Relaxed crystal structures

Bi3RuO7 (C2221), relaxed in r2SCAN:
{"group": "C222_1", "cell": {"a": 7.784, "b": 10.733, "c": 7.5}, "sites": [["Bi", "4a", 0.0438, 0, 0], ["Bi", "8c", 0.2354, 0.2629, 0.7585], ["Ru", "4a", 0.5012, 0, 0], ["O", "4b", 0, 0.1358, 0.25], ["O", "4b", 0, 0.5527, 0.25], ["O", "4b", 0, 0.862, 0.25], ["O", "8c", 0.1684, 0.3715, 0.0389], ["O", "8c", 0.1983, 0.3816, 0.4671]]}

Bi3FeO7 (C2221), relaxed in r2SCAN:
{"group": "C222_1", "cell": {"a": 7.716, "b": 10.559, "c": 7.373}, "sites": [["Bi", "4a", 0.051, 0, 0], ["Bi", "8c", 0.233, 0.2684, 0.7629], ["Fe", "4a", 0.5023, 0, 0], ["O", "4b", 0, 0.135, 0.25], ["O", "4b", 0, 0.5541, 0.25], ["O", "4b", 0, 0.8582, 0.25], ["O", "8c", 0.1591, 0.375, 0.0383], ["O", "8c", 0.1919, 0.383, 0.4685]]}

Bi3FeO7 (Imma), relaxed in r2SCAN:
{"group": "Imma", "cell": {"a": 7.341, "b": 10.703, "c": 7.703}, "sites": [["Bi", "4a", 0, 0, 0], ["Bi", "4b", 0, 0, 0.5], ["Bi", "4d", 0.25, 0.25, 0.75], ["Fe", "4c", 0.25, 0.25, 0.25], ["O", "4e", 0, 0.25, 0.1889], ["O", "8h", 0, 0.3927, 0.7433], ["O", "16j", 0.2219, 0.3787, 0.4471]]}

Bi3FeO7 (P21), relaxed in r2SCAN:
{"group": "P2_1", "cell": {"a": 6.335, "b": 7.561, "c": 6.674, "beta": 107.22}, "sites": [["Bi", "2a", 0.0103, 0, 0.4917], ["Bi", "2a", 0.4439, 0.7374, 0.4339], ["Bi", "2a", 0.4512, 0.4816, 0.9825], ["Fe", "2a", 0.0132, 0.2489, 0.0171], ["O", "2a", 0.0513, 0.2881, 0.3057], ["O", "2a", 0.0828, 0.6956, 0.3117], ["O", "2a", 0.1055, 0.4989, 0.9493], ["O", "2a", 0.3134, 0.8141, 0.0884], ["O", "2a", 0.3367, 0.2055, 0.0357], ["O", "2a", 0.349, 0.4963, 0.6489], ["O", "2a", 0.4226, 0.0065, 0.6919]]}

RuSb3O7 (C2), relaxed in r2SCAN:
{"group": "C2", "cell": {"a": 7.436, "b": 10.77, "c": 7.489, "beta": 95.66}, "sites": [["Ru", "4c", 0.0003, 0, 0.2386], ["Sb", "4c", 0.0539, 0.507, 0.7443], ["Sb", "4c", 0.2239, 0.7797, 0.5557], ["Sb", "4c", 0.2346, 0.2395, 0.9692], ["O", "2a", 0, 0.0614, 0], ["O", "2a", 0, 0.3282, 0], ["O", "2a", 0, 0.6894, 0], ["O", "2b", 0, 0.4376, 0.5], ["O", "2b", 0, 0.6779, 0.5], ["O", "2b", 0, 0.9212, 0.5], ["O", "4c", 0.168, 0.1248, 0.7313], ["O", "4c", 0.1755, 0.8554, 0.8023], ["O", "4c", 0.2194, 0.1131, 0.2828], ["O", "4c", 0.2277, 0.88, 0.2038]]}

RuAs3O7 (C2221), relaxed in r2SCAN:
{"group": "C222_1", "cell": {"a": 6.567, "b": 12.241, "c": 7.116}, "sites": [["As", "4a", 0.0103, 0, 0], ["As", "8c", 0.26, 0.1956, 0.7502], ["Ru", "4a", 0.5021, 0, 0], ["O", "4b", 0, 0.0378, 0.25], ["O", "4b", 0, 0.5344, 0.25], ["O", "4b", 0, 0.7697, 0.25], ["O", "8c", 0.2439, 0.3963, 0.0528], ["O", "8c", 0.2477, 0.3989, 0.4501]]}

FeSb3O7 (C2221), relaxed in r2SCAN:
{"group": "C222_1", "cell": {"a": 7.473, "b": 10.207, "c": 7.317}, "sites": [["Sb", "4a", 0.0673, 0, 0], ["Sb", "8c", 0.2297, 0.2674, 0.7741], ["Fe", "4a", 0.5212, 0, 0], ["O", "4b", 0, 0.1561, 0.25], ["O", "4b", 0, 0.5807, 0.25], ["O", "4b", 0, 0.8366, 0.25], ["O", "8c", 0.1883, 0.3499, 0.036], ["O", "8c", 0.2096, 0.3916, 0.4242]]}

FeSb3O7 (P21), relaxed in r2SCAN:
{"group": "P2_1", "cell": {"a": 6.068, "b": 7.342, "c": 6.775, "beta": 106.63}, "sites": [["Sb", "2a", 0.0156, 0, 0.5084], ["Sb", "2a", 0.4202, 0.749, 0.3929], ["Sb", "2a", 0.4476, 0.4899, 0.9696], ["Fe", "2a", 0.0275, 0.2598, 0.0318], ["O", "2a", 0.0237, 0.2998, 0.3052], ["O", "2a", 0.0728, 0.6788, 0.304], ["O", "2a", 0.1214, 0.5145, 0.9612], ["O", "2a", 0.2973, 0.8611, 0.1039], ["O", "2a", 0.3766, 0.2262, 0.0522], ["O", "2a", 0.3242, 0.4722, 0.6608], ["O", "2a", 0.4496, 0.044, 0.7349]]}
